Relaxed surfaces of Pd3Sn2S2 (R-3m)

Miller indices refer to the conventional cell with roughly a = 5.8 Å, c = 13.4 Å. A slab's termination, or an adsorbate's site, needn't be the most stable one. Unless it was free, the lattice is the bulk crystal's, which may come from another functional.

A (0001) slab (24 Pd, 16 S and 16 Sn atoms), relaxed in r2SCAN+rVV10:
56
Lattice="5.8815 0 0 0 10.187 0 0 0 32.1001" pbc="T T F"
Sn 0 0.12 7.242
S 2.941 8.489 7.67
S 0 3.324 7.758
Pd 1.485 9.316 9.322
Pd 4.396 9.316 9.322
Pd 1.438 4.208 9.439
Pd 4.443 4.208 9.439
Pd 2.941 6.84 9.399
Pd 0 1.699 9.472
Sn 2.941 1.724 9.546
Sn 0 6.751 9.469
S 2.941 5.116 10.93
S 0 10.108 10.981
Sn 0 3.436 11.619
Sn 2.941 8.462 11.599
S 2.941 1.697 12.202
S 0 6.795 12.159
Pd 1.466 2.553 13.831
Pd 4.415 2.553 13.831
Pd 0 5.1 13.808
Sn 2.941 5.094 13.821
Pd 1.468 7.637 13.806
Pd 4.414 7.637 13.806
Sn 0 10.185 13.828
Pd 2.941 10.183 13.833
S 2.941 8.477 15.439
S 0 3.406 15.453
Sn 2.941 1.703 16.043
Sn 0 6.787 16.057
S 2.941 5.083 16.647
S 0 0.012 16.661
Pd 1.473 0.852 18.294
Pd 4.409 0.852 18.294
Sn 0 3.395 18.279
Pd 2.941 3.39 18.292
Pd 1.474 5.936 18.269
Pd 4.407 5.936 18.269
Pd 0 8.493 18.267
Sn 2.941 8.491 18.272
S 2.941 1.695 19.942
S 0 6.793 19.898
Sn 0 0.028 20.501
Sn 2.941 5.053 20.482
S 2.941 8.568 21.119
S 0 3.373 21.17
Sn 2.941 1.739 22.631
Sn 0 6.765 22.554
Pd 2.941 6.79 22.628
Pd 0 1.649 22.701
Pd 1.502 4.281 22.662
Pd 4.379 4.281 22.662
Pd 1.456 9.361 22.778
Pd 4.426 9.361 22.778
S 2.941 5.165 24.342
S 0 0 24.43
Sn 2.941 8.369 24.858

A (0001) slab (12 Pd, 8 S and 8 Sn atoms), relaxed in r2SCAN+rVV10 with the first 14 atoms held:
28
Lattice="5.8815 0 0 -2.9407 5.0935 0 0 0 31.4959" pbc="T T F"
Sn 0 3.396 11.595
S 2.941 1.698 12.199
Sn 0 0 13.823
Pd 2.941 0 13.823
Pd -1.47 2.547 13.823
Pd 1.47 2.547 13.823
S 0 3.396 15.446
Sn 2.941 1.698 16.05
S 0 0 16.654
Pd 1.47 0.849 18.278
Pd 4.411 0.849 18.278
Sn 0 3.396 18.278
Pd 2.941 3.396 18.278
S 2.941 1.698 19.901
Sn 0 0 7.23
S 0 3.396 7.613
Pd 0 1.732 9.32
Pd -1.441 4.227 9.32
Pd 1.441 4.227 9.32
Sn 2.941 1.698 9.531
S 0 0 10.921
Sn 0 0 20.486
S 0 3.396 21.095
Pd 0 1.662 22.616
Sn 2.941 1.698 22.611
Pd -1.502 4.263 22.616
Pd 1.502 4.263 22.616
S 0 0 24.269

A (01-15) slab (30 Pd, 20 S and 20 Sn atoms), relaxed in r2SCAN+rVV10:
70
Lattice="5.8815 0 0 0 19.1743 0 0 0 26.1144" pbc="T T F"
S 2.941 9.045 7.346
Sn 0 2.923 7.403
Pd 2.941 3.225 7.432
S 0 18.549 7.373
Sn 2.941 5.623 8.37
Pd 1.467 10.499 8.43
Pd 4.414 10.499 8.43
Sn 0 14.668 8.384
Pd 1.444 0.835 8.516
Pd 4.438 0.835 8.516
S 0 12.119 9.195
S 2.941 2.277 9.491
Sn 0 8.401 9.531
S 2.941 14.033 9.459
S 0 4.361 9.633
Pd 2.941 8.186 9.554
Pd 0 17.793 9.631
Sn 2.941 17.8 9.716
Sn 2.941 10.761 10.628
Pd 1.464 15.481 10.616
Pd 4.417 15.481 10.616
Pd 1.485 5.835 10.663
Pd 4.397 5.835 10.663
Sn 0 1.057 10.819
S 2.941 7.351 11.734
Sn 0 13.161 11.662
Pd 2.941 13.284 11.731
S 0 16.917 11.772
Pd 0 3.651 11.915
Sn 2.941 3.679 11.909
S 0 9.486 11.947
S 2.941 19.019 12.115
Pd 1.475 11.021 12.97
Pd 4.407 11.021 12.97
Pd 1.475 1.4 13.145
Pd 4.407 1.4 13.145
Sn 0 6.211 13.057
Sn 2.941 15.798 13.057
S 2.941 12.576 14
S 0 2.935 14.167
Sn 2.941 8.743 14.206
Pd 0 8.771 14.2
S 0 14.678 14.343
S 2.941 5.07 14.38
Pd 2.941 18.311 14.384
Sn 0 18.434 14.452
Sn 0 11.364 15.296
Sn 2.941 1.66 15.487
Pd 1.485 6.586 15.452
Pd 4.397 6.586 15.452
Pd 1.464 16.115 15.498
Pd 4.417 16.115 15.498
Sn 2.941 13.795 16.399
S 0 8.06 16.482
Pd 0 13.803 16.483
Sn 0 4.02 16.584
Pd 2.941 4.235 16.561
S 2.941 10.145 16.623
S 2.941 17.563 16.655
S 0 0.302 16.919
Pd 1.444 11.586 17.599
Pd 4.438 11.586 17.599
Pd 1.467 1.922 17.685
Pd 4.414 1.922 17.685
Sn 2.941 6.798 17.745
Sn 0 16.927 17.73
Pd 2.941 9.196 18.683
Sn 0 9.498 18.711
S 0 13.047 18.741
S 2.941 3.376 18.768

A (10-14) slab (12 Pd, 8 S and 8 Sn atoms), relaxed in r2SCAN+rVV10:
28
Lattice="5.8815 0 0 0 8.1222 0 0 0 25.4552" pbc="T T F"
Pd 4.258 1.272 7.72
S 5.816 5.33 8.046
Sn 2.589 3.088 8.494
Sn 2.937 7.436 8.715
Pd 0.23 7.57 8.703
S 0.334 1.765 8.841
Pd 1.468 5.257 9.816
Pd 4.413 5.461 9.954
S 2.983 0.875 10.924
Sn 5.857 3.089 11.1
Pd 2.94 3.21 11.208
Sn 0.023 7.227 11.408
S 2.897 5.507 11.717
Pd 1.499 1.148 12.727
Pd 4.439 1.133 12.728
S 5.837 4.895 13.739
Sn 2.964 3.176 14.047
Pd 5.881 7.192 14.247
Sn 2.917 7.313 14.355
S 0.042 1.405 14.531
Pd 1.472 4.942 15.501
Pd 4.408 5.145 15.639
S 3.275 0.516 16.614
Sn 5.878 2.966 16.74
Pd 3.171 2.832 16.753
Sn 5.53 7.315 16.962
S 2.876 5.072 17.41
Pd 1.317 1.009 17.735
